Relaxed structures: amorphous SiO2/HfO2 with an oxide layer of 50% Al and 50% Ce

Each slab has the added oxide between SiO2 below and HfO2 above. Learned potentials melted, quenched and relaxed it. DFT then relaxed only its middle, for up to 12 steps.

A slab (Al4Ce4Hf24O110Si24), relaxed in r2SCAN:
166
Lattice="10.5 0 0 0 10.5 0 0 0 29" pbc="T T F"
O 3.506 0.895 5.139
O 6.03 0.002 5.266
O 0.724 1.404 5.29
O 8.492 1.073 5.367
O 3.828 8.836 5.578
Si 4.524 10.298 5.802
Si 2.151 1.126 6.022
Si 9.848 1.529 6.147
O 1.508 7.546 6.14
Si 7.138 0.727 6.212
O 7.426 4.479 6.196
O 4.62 3.964 6.252
O 1.972 4.996 6.348
O 9.909 5.659 6.43
O 9.697 3.078 6.553
Si 2.565 8.672 6.622
O 1.912 10.171 6.744
O 6.497 2.115 6.783
Si 0.924 6.165 6.814
O 2.488 2.455 6.918
Si 6.124 3.7 6.854
Si 3.104 3.962 6.919
Si 8.919 4.444 6.901
O 4.598 0.019 7.44
O 7.571 10.186 7.396
O 9.974 0.565 7.46
O 3.237 8.404 8.097
Si 8.942 10.105 8.278
O 6.092 4.233 8.398
O 3.309 4.565 8.384
O 0.801 6.593 8.383
O 8.658 4.427 8.52
O 9.435 8.549 8.512
Si 4.135 9.627 8.725
Si 10.475 7.595 9.313
Si 7.277 4.879 9.357
O 6.742 6.436 9.621
O 5.139 8.568 9.563
O 3.585 0.283 9.699
O 8.721 0.33 9.691
Si 3.612 4.362 9.941
O 4.38 2.925 10.164
O 1.064 8.437 10.177
O 4.347 5.781 10.314
Si 5.354 7.074 10.253
O 9.628 6.729 10.384
Si 4.148 1.426 10.744
O 2.257 4.139 10.755
O 7.491 4.345 10.889
Si 8.987 0.148 11.273
O 5.561 0.86 11.284
O 0.082 10.432 11.542
Si 0.943 9.082 11.656
O 5.307 7.561 11.846
O 8.128 9.358 11.761
O 3.053 1.418 11.941
O 10.448 3.365 11.918
Si 10.077 6.553 11.927
Si 1.331 4.169 12.075
O 0.92 5.754 12.132
O 8.501 1.361 12.172
O 2.403 9.372 12.263
Si 7.614 4.824 12.444
O 0.005 8.034 12.563
O 8.755 5.999 12.677
Ce 6.235 9.913 12.651
Al 9.387 2.571 13.032
O 6.193 5.381 12.998
Si 2.784 0.272 13.059
Si 5.667 6.882 13.345
O 2.066 3.794 13.447
O 7.998 3.636 13.472
O 6.932 7.856 13.644
O 4.149 0.088 13.945
O 1.586 0.552 14.041
O 7.41 10.393 14.332
O 10.248 2.413 14.567
O 4.647 7.066 14.55
Ce 8.868 8.422 14.559
Al 1.04 3.694 14.835
O 0.355 5.242 15.165
O 9.887 9.925 15.511
Al 4.15 0.464 15.751
Hf 0.728 0.951 15.779
Ce 6.968 3.55 15.804
O 5.517 1.636 15.974
O 5.989 5.2 16.066
O 7.464 8.455 16.157
Hf 6.957 0.043 16.268
O 1.558 2.889 16.276
O 5.152 9.607 16.293
O 9.39 7.016 16.354
Si 10.105 5.566 16.531
O 2.638 0.66 16.612
O 8.084 1.768 16.665
Ce 5.169 7.276 16.788
O 8.976 4.427 16.889
O 0.632 5.944 17.779
O 3.459 6.243 17.828
O 0.115 1.088 17.856
O 6.956 6.778 18.096
Hf 8.609 7.942 18.078
O 3.52 8.768 18.149
O 7.633 9.797 18.052
O 3.842 3.377 18.208
O 6.904 3.515 18.244
O 0.169 8.729 18.223
Hf 1.991 2.491 18.254
Hf 8.995 2.616 18.329
O 0.258 3.496 18.499
Hf 1.923 7.577 18.495
Al 5.374 2.726 18.763
O 5.404 1.006 19.084
O 2.136 0.903 19.48
O 9 6.354 19.45
Hf 0.141 10.282 19.531
Hf 3.687 5.092 19.624
Hf 7.108 5.281 19.607
Hf 3.728 10.075 19.611
O 8.796 1.166 19.713
Hf 0.16 5.1 19.697
Hf 7.119 10.464 19.812
O 5.335 6.138 19.877
O 1.919 6.295 19.99
O 2.029 3.739 20.09
O 8.841 3.89 20.08
O 1.898 8.991 20.122
O 8.862 9.082 20.09
O 5.393 3.685 20.214
O 5.496 9.187 20.182
O 0.178 4.947 21.78
O 3.663 4.948 21.78
O 7.168 4.947 21.776
O 0.177 10.199 21.784
O 3.672 10.196 21.788
O 7.176 10.197 21.79
O 0.177 2.421 21.983
O 3.675 2.42 21.981
O 7.179 2.422 21.978
O 0.171 7.672 21.976
O 3.671 7.672 21.982
O 7.172 7.671 21.973
Hf 1.925 3.538 22.269
Hf 5.425 3.537 22.262
Hf 8.928 3.536 22.265
Hf 1.921 8.789 22.269
Hf 5.423 8.789 22.272
Hf 8.923 8.789 22.268
Hf 0.177 0.95 23.372
Hf 3.676 0.951 23.372
Hf 7.178 0.954 23.372
Hf 0.171 6.203 23.365
Hf 3.668 6.199 23.366
Hf 7.17 6.201 23.361
O 1.922 4.909 23.742
O 5.418 4.908 23.731
O 8.922 4.911 23.732
O 1.924 10.158 23.744
O 5.425 10.159 23.745
O 8.93 10.158 23.742
O 1.928 2.101 23.799
O 5.429 2.101 23.791
O 8.926 2.102 23.799
O 5.423 7.348 23.794
O 1.917 7.351 23.795
O 8.918 7.351 23.793

A slab (Al4Ce4Hf24O110Si24), relaxed in r2SCAN:
166
Lattice="10.5 0 0 0 10.5 0 0 0 29" pbc="T T F"
O 4.682 3.587 5.273
O 3.889 1.062 5.358
O 7.399 4.626 5.385
O 5.248 6.187 5.351
O 4.439 8.883 5.448
O 2.062 2.992 5.71
O 0.279 1.008 5.79
Si 5.783 4.693 5.769
Si 3.622 2.554 5.997
O 9.86 3.636 5.962
O 8.658 9.953 6.046
O 9.553 6.292 6.12
Si 5.192 7.603 6.146
Si 4.602 10.347 6.155
O 6.201 0.14 6.322
Si 0.587 2.57 6.282
Si 8.778 4.847 6.286
O 6.732 8.081 6.423
O 0.325 8.695 6.557
Si 10.162 10.208 6.587
Si 7.301 9.563 6.825
Si 10.303 7.266 7.211
O 5.727 4.439 7.361
O 4.367 7.405 7.516
O 3.867 2.398 7.616
O 4.069 10.345 7.7
O 8.222 4.952 7.832
O 1.017 6.368 7.827
O 0.714 2.523 7.898
O 10.142 0.188 8.142
O 7.586 9.566 8.428
Si 6.739 4.906 8.519
O 9.318 7.638 8.455
Si 4.22 1.172 8.642
Si 10.347 1.604 8.909
O 8.65 1.954 8.936
Si 4.479 6.776 8.989
O 5.831 1.403 9.079
O 3.247 5.776 9.198
O 5.934 6.079 9.228
Si 1.628 5.982 9.302
Si 8.471 8.624 9.414
Si 7.203 2.063 9.658
O 6.877 3.744 9.723
O 1.085 4.568 9.828
O 3.288 1.131 9.95
O 4.473 8.037 9.993
O 0.408 1.988 10.349
O 1.352 7.228 10.307
O 7.473 7.756 10.323
O 9.355 9.476 10.463
Si 0.445 3.547 10.929
O 9.42 4.054 11.076
O 7.378 1.846 11.27
Si 3.74 1.012 11.523
Si 4.489 8.572 11.516
O 4.679 10.185 11.564
O 4.511 2.41 11.866
Hf 7.672 3.974 11.855
Si 7.258 7.452 11.904
Si 1.574 7.564 11.902
Si 9.564 9.327 12.091
O 7.373 5.875 12.169
O 3.08 8.138 12.153
O 1.257 3.486 12.285
O 5.753 7.937 12.322
O 0.539 8.727 12.348
O 2.569 0.834 12.622
O 1.334 6.238 12.727
O 8.424 8.284 12.659
O 9.369 0.253 12.758
Al 8.008 1.278 12.915
Si 4.556 3.233 13.288
O 3.634 4.572 13.312
Al 1.849 4.712 13.317
O 8.356 2.934 13.439
O 6.063 3.757 13.478
O 6.804 0.527 13.933
Si 2.645 1.186 14.224
O 4.012 2.132 14.392
O 9.309 5.047 14.602
O 1.389 2.012 14.797
Hf 7.517 4.213 15.031
O 2.722 7.644 14.963
O 1.762 4.948 15.073
O 6.372 5.909 15.192
O 2.89 10.394 15.158
Ce 3.939 6.073 15.349
Ce 6.404 10.358 15.787
O 7.83 8.684 15.903
Ce 0.064 5.685 16.042
O 7.092 2.651 16.127
O 0.262 10.287 16.129
Al 0.588 1.495 16.239
Hf 1.88 8.961 16.196
O 4.197 4.2 16.257
O 0.159 7.836 16.362
O 5.212 8.303 16.382
Hf 7.021 7.021 16.735
O 9.786 2.367 17.047
O 8.264 5.301 16.995
O 7.993 0.304 17.424
Hf 9.375 9.235 17.368
O 5.293 0.99 17.476
O 2.549 6.795 17.51
O 1.747 1.704 17.644
Ce 3.886 2.703 17.569
O 5.389 6.276 17.788
Hf 7.744 2.343 17.989
O 2.842 9.49 17.974
O 0.829 4.512 18.107
O 8.558 7.532 18.146
Hf 4.248 7.998 18.181
Al 0.06 2.977 18.534
O 5.999 3.494 18.538
O 0.217 9.647 18.794
O 8.951 3.68 19.047
O 3.461 4.261 19.142
O 5.674 8.981 19.083
Hf 2.01 5.748 19.2
Hf 8.895 5.726 19.216
Hf 1.685 0.334 19.276
Hf 5.517 0.364 19.411
Hf 5.353 5.116 19.429
O 3.676 1.241 19.714
O 7.125 1.43 19.77
O 0.392 1.803 19.805
O 0.194 6.514 19.796
O 3.771 6.785 19.835
O 7.095 6.168 19.855
O 1.929 0.203 21.473
O 5.43 0.202 21.477
O 8.925 0.204 21.473
O 1.919 5.453 21.476
O 5.418 5.452 21.476
O 8.914 5.454 21.479
O 1.922 2.732 21.666
O 5.423 2.731 21.673
O 8.922 2.735 21.67
O 1.923 7.981 21.67
O 5.425 7.982 21.672
O 8.924 7.982 21.671
Hf 0.172 1.619 21.952
Hf 3.672 1.618 21.956
Hf 7.173 1.618 21.959
Hf 0.172 6.868 21.959
Hf 3.673 6.868 21.957
Hf 7.172 6.867 21.96
Hf 1.919 4.204 23.059
Hf 5.419 4.206 23.062
Hf 8.919 4.204 23.063
Hf 1.926 9.456 23.058
Hf 5.427 9.455 23.063
Hf 8.926 9.455 23.06
O 0.175 0.251 23.425
O 3.677 0.254 23.434
O 7.178 0.251 23.436
O 0.165 5.5 23.433
O 3.668 5.503 23.434
O 7.163 5.5 23.437
O 0.172 3.057 23.483
O 3.667 3.06 23.482
O 7.171 3.057 23.487
O 0.176 8.309 23.486
O 3.675 8.312 23.482
O 7.177 8.308 23.488

A slab (Al4Ce4Hf24O110Si24), relaxed in r2SCAN:
166
Lattice="10.5 0 0 0 10.5 0 0 0 29" pbc="T T F"
O 6.951 3.549 5.449
O 6.337 0.711 5.519
O 4.456 2.57 5.82
O 8.089 6.135 5.775
O 9.718 8.455 5.832
Si 6.037 2.273 5.96
O 7.079 8.586 6.001
O 1.895 8.942 5.983
O 0.237 0.528 6.126
Si 7.242 4.876 6.421
Si 8.378 7.651 6.367
Si 0.393 9.435 6.425
Si 6.135 9.835 6.44
O 2.039 2.406 6.456
O 3.613 6.975 6.511
O 4.548 9.423 6.49
O 5.799 5.492 6.815
Si 3.227 8.515 6.838
O 9.952 2.892 6.947
Si 0.662 1.818 7.032
Si 3.451 2.865 7.075
O 3.433 4.455 7.357
Si 4.321 5.8 7.381
O 6.229 2.314 7.558
O 8.01 4.345 7.766
O 6.647 10.227 7.938
O 8.595 7.397 7.954
O 0.296 9.447 8.038
Si 8.977 3.139 8.23
O 2.76 8.645 8.412
O 3.767 2.085 8.493
Si 6.831 1.205 8.559
O 0.946 1.65 8.643
O 8.358 1.677 8.661
O 4.397 6.359 8.877
Si 1.286 8.733 9.1
O 0.512 7.299 9.276
Si 9.33 7.324 9.418
O 9.833 3.483 9.554
O 4.037 10.453 9.768
Si 4.399 1.531 9.87
O 6.028 1.486 9.916
Si 0.558 2.485 9.975
O 8.903 5.96 10.17
O 1.779 3.483 10.316
O 8.857 8.539 10.428
Si 4.256 6.476 10.487
O 1.655 9.42 10.501
Si 3.294 9.514 10.788
O 2.932 5.709 10.927
O 3.987 8.044 10.921
O 0.291 1.458 11.17
O 3.935 2.198 11.234
Si 1.89 4.612 11.453
O 5.485 6 11.452
O 0.454 5.228 11.722
Si 9.391 5.601 11.684
Si 8.565 8.787 12.046
O 7.955 10.392 11.96
O 3.23 10.099 12.273
O 8.589 4.469 12.45
O 9.3 7.02 12.494
Ce 0.954 0.241 12.787
Al 4.692 2.383 12.764
O 2.464 4.028 12.847
O 5.714 3.787 12.876
O 7.212 8.25 12.879
Si 5.538 5.399 13.004
O 1.519 7.464 13.114
O 9.835 9.19 13.069
Si 7.376 0.717 13.215
O 5.778 1.091 13.242
Ce 3.346 8.149 13.533
O 8.22 2.011 13.59
O 4.264 6.029 13.798
Al 10.432 7.542 13.832
O 1.06 2.019 13.867
O 6.707 5.643 14.12
Si 2.212 3.094 14.151
Hf 7.828 3.872 14.185
O 3.695 2.375 14.286
Si 6.853 8.674 14.392
O 1.999 9.843 14.488
O 7.33 10.241 14.605
O 5.276 8.549 14.662
O 10.081 6.168 15.033
O 1.709 3.918 15.444
O 0.068 8.45 15.498
O 7.491 7.759 15.563
O 6.59 3.047 15.663
O 2.961 7.638 15.715
Ce 5.313 1.265 15.792
O 9.058 4.012 15.914
Al 0.214 4.769 15.879
Al 1.719 8.873 15.921
Ce 4.935 6.557 16.052
O 3.832 10.487 16.358
Hf 9.147 7.489 16.528
O 3.876 5.033 16.806
Hf 7.787 3.552 17.541
O 0.982 5.135 17.462
O 6.57 5.269 17.492
O 9.058 1.813 17.623
O 3.955 2.257 17.568
O 1.557 9.44 17.574
O 6.461 9.524 17.551
O 6.552 1.833 17.805
O 1.407 2.131 17.754
Hf 2.623 3.881 17.863
O 9.265 9.054 17.857
Hf 2.737 0.574 17.969
O 9.176 6.312 18.062
Hf 8.007 0.205 18.237
O 4.599 7.282 18.341
O 9.314 3.842 19.049
Hf 5.486 8.972 19.149
O 4.242 0.232 19.238
Hf 10.445 2.134 19.183
Hf 0.044 5.518 19.222
Hf 5.567 5.628 19.182
Hf 0.29 9.228 19.222
Hf 5.231 2.213 19.29
O 4.125 4.056 19.308
O 9.488 0.334 19.635
O 6.665 3.744 19.633
O 1.502 0.354 19.701
O 1.392 3.869 19.681
O 0.991 7.351 19.65
O 6.741 0.267 19.801
O 6.644 7.34 19.785
O 0.223 2.085 21.357
O 5.472 2.086 21.364
O 0.223 5.586 21.358
O 5.472 5.585 21.364
O 0.224 9.085 21.359
O 5.473 9.085 21.364
O 2.75 2.08 21.559
O 7.998 2.081 21.559
O 2.75 5.581 21.558
O 7.999 5.582 21.559
O 2.752 9.081 21.556
O 8.001 9.08 21.56
Hf 1.639 0.33 21.843
Hf 6.888 0.329 21.848
Hf 1.638 3.831 21.842
Hf 6.887 3.831 21.848
Hf 1.638 7.33 21.842
Hf 6.887 7.331 21.848
Hf 4.223 2.079 22.949
Hf 9.476 2.08 22.943
Hf 4.222 5.58 22.948
Hf 9.475 5.58 22.944
Hf 4.223 9.079 22.947
Hf 9.476 9.079 22.946
O 0.27 0.334 23.316
O 5.519 0.332 23.32
O 0.27 3.832 23.314
O 5.519 3.832 23.322
O 0.271 7.333 23.316
O 5.519 7.333 23.322
O 3.078 0.33 23.37
O 8.33 0.33 23.371
O 3.078 3.831 23.37
O 8.33 3.831 23.37
O 3.077 7.33 23.369
O 8.33 7.33 23.372

A slab (Al4Ce4Hf24O110Si24), relaxed in r2SCAN:
166
Lattice="10.5 0 0 0 10.5 0 0 0 29" pbc="T T F"
O 7.549 8.555 5.195
O 10.416 8.448 5.332
O 9.002 6.321 5.376
O 5.518 10.246 5.539
O 6.22 2.295 5.727
Si 8.935 7.883 5.736
O 3.552 1.296 5.837
O 8.865 1.651 5.92
O 2.268 9.375 5.948
O 2.024 6.709 5.989
O 0.997 1.225 6.065
O 0.493 4.634 6.135
Si 5.123 1.172 6.217
O 8.237 4.099 6.186
Si 1.264 8.144 6.236
Si 6.49 9.203 6.274
Si 7.66 2.62 6.439
Si 9.44 5.14 6.405
Si 2.34 0.419 6.471
Si 10.136 1.412 6.89
Si 1.809 5.321 6.855
O 5.609 8.139 7.13
O 3.163 4.462 7.157
O 8.773 8.165 7.345
O 7.305 10.165 7.322
O 9.89 0.076 7.768
O 0.75 8.021 7.785
O 5.156 1.197 7.855
O 10.246 2.674 7.919
O 9.471 5.821 7.882
O 7.465 2.416 8.043
Si 8.641 9.618 8.047
O 2.434 0.303 8.081
O 1.423 5.681 8.408
Si 4.047 4.688 8.55
O 5.323 3.706 8.555
O 4.529 6.225 8.561
Si 0.167 6.698 8.581
Si 5.025 7.752 8.605
Si 6.013 2.256 8.752
O 3.753 8.69 9.022
Si 2.924 9.992 9.394
Si 10.355 2.621 9.552
O 6.133 8.04 9.743
O 8.641 9.53 9.691
O 1.452 2.422 9.934
O 3.218 4.472 9.898
O 9.436 1.425 10.057
O 10.23 6.975 10.093
O 6.207 1.715 10.209
O 3.871 0.464 10.264
O 1.735 9.55 10.42
O 9.897 3.869 10.476
Si 2.37 3.449 10.786
Si 9.061 0.097 10.864
O 7.705 6.405 10.958
O 5.158 6.155 11.228
Si 6.341 7.268 11.17
Si 9.229 6.758 11.374
O 3.625 2.703 11.539
Si 3.804 1.082 11.739
O 7.787 0.409 11.833
Si 6.59 1.492 11.759
O 1.529 4.241 11.889
O 10.312 10.375 11.898
Si 10.385 4.124 12.048
Si 1.381 9.941 11.96
O 9.145 8.108 12.225
O 2.448 0.592 12.45
O 6.802 2.949 12.38
Ce 5.277 4.462 12.414
O 9.83 5.61 12.352
O 5.226 0.863 12.477
O 6.244 8.133 12.524
O 10.075 3.049 13.182
O 1.431 8.873 13.157
O 6.525 5.746 13.852
O 4.404 3.505 14.015
O 4.02 6.911 13.992
Al 5.715 7.349 14.027
Ce 9.656 8.806 14.145
Hf 2.678 8.052 14.759
O 9.701 0.281 14.865
O 0.704 7.349 14.963
O 7.714 3.107 15.077
O 3.741 9.683 15.058
O 8.713 7.031 15.232
Ce 9.685 2.372 15.323
Hf 7.691 5.203 15.419
Ce 5.523 2.56 15.56
O 6.101 8.12 15.609
O 9.726 4.641 15.677
Al 10.212 6.306 15.942
Al 5.179 9.566 15.982
O 6.093 0.577 16.144
O 5.987 4.498 16.246
O 2.563 7.631 16.703
O 7.766 5.885 17.48
O 10.272 1.934 17.56
O 0.001 6.5 17.646
O 5.048 9.344 17.745
O 7.581 2.541 17.848
O 5.047 2.596 17.85
O 7.559 9.558 17.942
O 10.412 9.626 17.856
O 5.27 6.111 18.021
Hf 6.569 7.701 18.04
Hf 1.304 8.091 18.163
Hf 6.526 0.813 18.271
Hf 6.461 4.32 18.27
Al 0.951 0.706 18.351
O 2.26 9.908 18.48
O 2.282 1.833 18.58
O 2.821 4.519 19.026
Hf 9.234 2.569 19.299
Hf 9.345 5.956 19.305
Hf 3.673 2.774 19.371
O 8.042 7.612 19.421
Hf 3.937 9.422 19.42
Hf 9.058 9.509 19.374
O 8.027 4.365 19.545
Hf 3.919 6.032 19.459
O 2.757 7.657 19.52
O 7.998 0.825 19.66
O 5.075 0.72 19.762
O 10.463 4.249 19.804
O 5.35 7.888 19.836
O 0.015 0.8 19.878
O 5.263 4.31 19.91
O 0.021 7.795 19.863
O 4.085 2.545 21.505
O 9.337 2.549 21.495
O 4.086 6.042 21.505
O 9.337 6.041 21.495
O 4.09 9.542 21.503
O 9.341 9.54 21.495
O 1.365 2.537 21.697
O 6.612 2.541 21.7
O 1.365 6.037 21.699
O 6.614 6.04 21.701
O 1.367 9.537 21.694
O 6.615 9.54 21.696
Hf 0.255 0.786 21.979
Hf 5.502 0.789 21.989
Hf 0.251 4.287 21.982
Hf 5.5 4.291 21.99
Hf 0.254 7.786 21.98
Hf 5.503 7.79 21.988
Hf 2.835 2.536 23.089
Hf 8.089 2.54 23.082
Hf 2.837 6.036 23.089
Hf 8.091 6.038 23.084
Hf 2.837 9.536 23.086
Hf 8.091 9.538 23.081
O 9.385 0.792 23.449
O 1.69 0.785 23.51
O 4.133 0.79 23.46
O 6.945 0.789 23.51
O 1.689 4.285 23.512
O 4.13 4.291 23.463
O 6.943 4.29 23.513
O 9.383 4.292 23.456
O 1.69 7.788 23.511
O 4.132 7.789 23.46
O 6.944 7.791 23.511
O 9.385 7.788 23.451

A slab (Al4Ce4Hf24O110Si24), relaxed in r2SCAN:
166
Lattice="10.5 0 0 0 10.5 0 0 0 29" pbc="T T F"
O 5.884 4.93 5.294
O 6.747 2.186 5.381
O 7.482 9.965 5.447
O 4.007 6.961 5.579
O 6.456 7.503 5.592
O 4.28 2.982 5.743
O 2.08 8.963 5.787
O 2.395 1.121 5.863
O 1.711 3.65 5.947
O 1.597 6.34 5.916
Si 5.82 3.424 5.95
Si 5.43 6.338 6.022
Si 7.099 0.85 6.247
Si 2.645 7.499 6.268
O 8.898 7.745 6.305
Si 7.484 8.54 6.258
Si 2.865 2.581 6.383
O 9.919 5.189 6.366
Si 1.023 4.974 6.558
Si 1.762 10.338 6.617
O 0.201 0.15 6.947
O 5.765 0.5 7.147
Si 9.241 6.435 7.195
O 8.332 1.097 7.267
O 6.34 3.605 7.491
O 5.428 6.012 7.637
O 7.07 8.876 7.806
O 7.943 5.783 7.887
O 2.886 7.628 7.873
O 3.097 2.569 7.983
Si 9.657 0.679 8.077
O 2.472 10.2 8.061
O 1.308 4.886 8.16
Si 6.574 5.019 8.274
O 10.321 6.966 8.317
Si 6.027 9.979 8.397
Si 3.154 8.936 8.795
O 10.076 2.051 8.871
O 4.735 9.194 8.925
Si 0.362 5.68 9.195
O 9.55 9.998 9.179
O 9.685 4.628 9.423
Si 3.437 2.113 9.463
O 6.668 0.167 9.68
O 6.314 4.972 9.84
Si 9.537 3.127 10.024
O 4.855 2.29 10.058
O 2.616 8.635 10.247
O 7.935 3.042 10.318
O 2.37 1.507 10.476
O 1.1 6.056 10.553
Si 9.594 9.809 10.799
Si 7.11 4.264 11.063
O 0.216 8.724 11.241
Si 6.8 10.162 11.225
O 8.156 9.248 11.312
O 9.897 0.667 11.526
O 10.267 3.234 11.456
Si 1.784 8.738 11.601
O 8.092 5.376 11.712
O 5.666 9.131 11.728
Al 5.478 2.11 11.801
O 6.752 0.981 12.102
Si 2.592 1.148 12.133
O 6.126 3.661 12.17
Si 1.21 5.968 12.158
O 2.304 10.05 12.368
O 2.023 7.416 12.541
O 4.041 1.569 12.578
Al 10.253 1.947 12.614
O 5.225 6.34 12.557
O 2.31 4.946 12.686
O 10.318 6.036 12.944
O 1.467 1.819 13.037
Si 8.751 5.67 13.157
Hf 6.137 7.932 13.188
Hf 3.655 6.063 13.695
O 7.97 6.987 13.765
O 8.562 4.471 14.207
O 9.762 1.473 14.254
O 4.54 7.912 14.454
O 7.114 9.223 14.624
O 4.571 4.908 15.009
Ce 0.883 0.583 15.141
O 2.381 6.33 15.442
O 2.135 9.093 15.372
O 6.25 2.026 15.523
Ce 6.877 4.085 15.544
O 2.271 1.997 15.793
O 10.059 8.131 15.768
Al 3.848 8.858 15.786
Al 1.297 7.635 15.93
Hf 7.945 7.744 15.851
O 4.573 10.436 15.949
Hf 6.609 0.103 16.052
O 6.816 6.161 16.149
Hf 3.943 5.624 16.812
Ce 3.993 2.065 16.882
O 6.393 8.673 16.956
O 8.476 10.423 17.076
O 5.219 3.961 17.191
O 3.774 7.708 17.204
O 0.682 0.144 17.316
O 2.65 4.347 17.617
O 7.757 3.941 17.707
O 1.229 7.764 17.747
Hf 10.049 8.921 17.846
O 8.525 7.652 17.887
O 6.145 0.849 18.004
O 3.161 0.805 18.458
O 0.183 4.745 18.568
O 4.913 5.96 18.737
Hf 8.208 0.777 18.921
Ce 6.424 7.703 18.875
O 9.803 2.122 18.987
Si 1.718 4.421 18.969
Hf 1.068 0.891 19.15
Hf 5.94 4.13 19.106
Hf 2.839 7.858 19.075
Hf 8.989 4.038 19.223
O 4.736 2.586 19.41
O 4.516 9.007 19.392
O 9.797 10.082 19.42
Hf 4.912 0.525 19.538
O 1.842 2.873 19.624
O 7.462 5.624 19.729
O 2.256 5.854 19.692
O 7.424 2.598 19.81
O 1.905 9.49 19.753
O 7.129 9.717 19.769
O 0.702 0.768 21.378
O 5.953 0.766 21.38
O 0.698 4.256 21.388
O 5.949 4.255 21.382
O 0.7 7.754 21.377
O 5.951 7.756 21.375
O 3.226 0.759 21.568
O 8.476 0.762 21.576
O 3.223 4.255 21.582
O 8.474 4.259 21.585
O 3.222 7.752 21.566
O 8.473 7.76 21.573
Hf 2.107 2.506 21.867
Hf 7.358 2.51 21.869
Hf 2.106 6.003 21.867
Hf 7.358 6.008 21.864
Hf 2.111 9.506 21.855
Hf 7.361 9.51 21.863
Hf 4.692 0.755 22.959
Hf 9.946 0.76 22.962
Hf 4.694 4.253 22.964
Hf 9.942 4.258 22.971
Hf 4.691 7.753 22.954
Hf 9.942 7.759 22.96
O 0.734 2.505 23.341
O 5.982 2.507 23.339
O 0.733 6.01 23.338
O 5.982 6.007 23.331
O 0.734 9.51 23.322
O 5.982 9.507 23.326
O 3.543 2.501 23.393
O 8.794 2.508 23.398
O 3.544 6.008 23.39
O 8.793 6.014 23.392
O 3.543 9.503 23.38
O 8.795 9.509 23.391
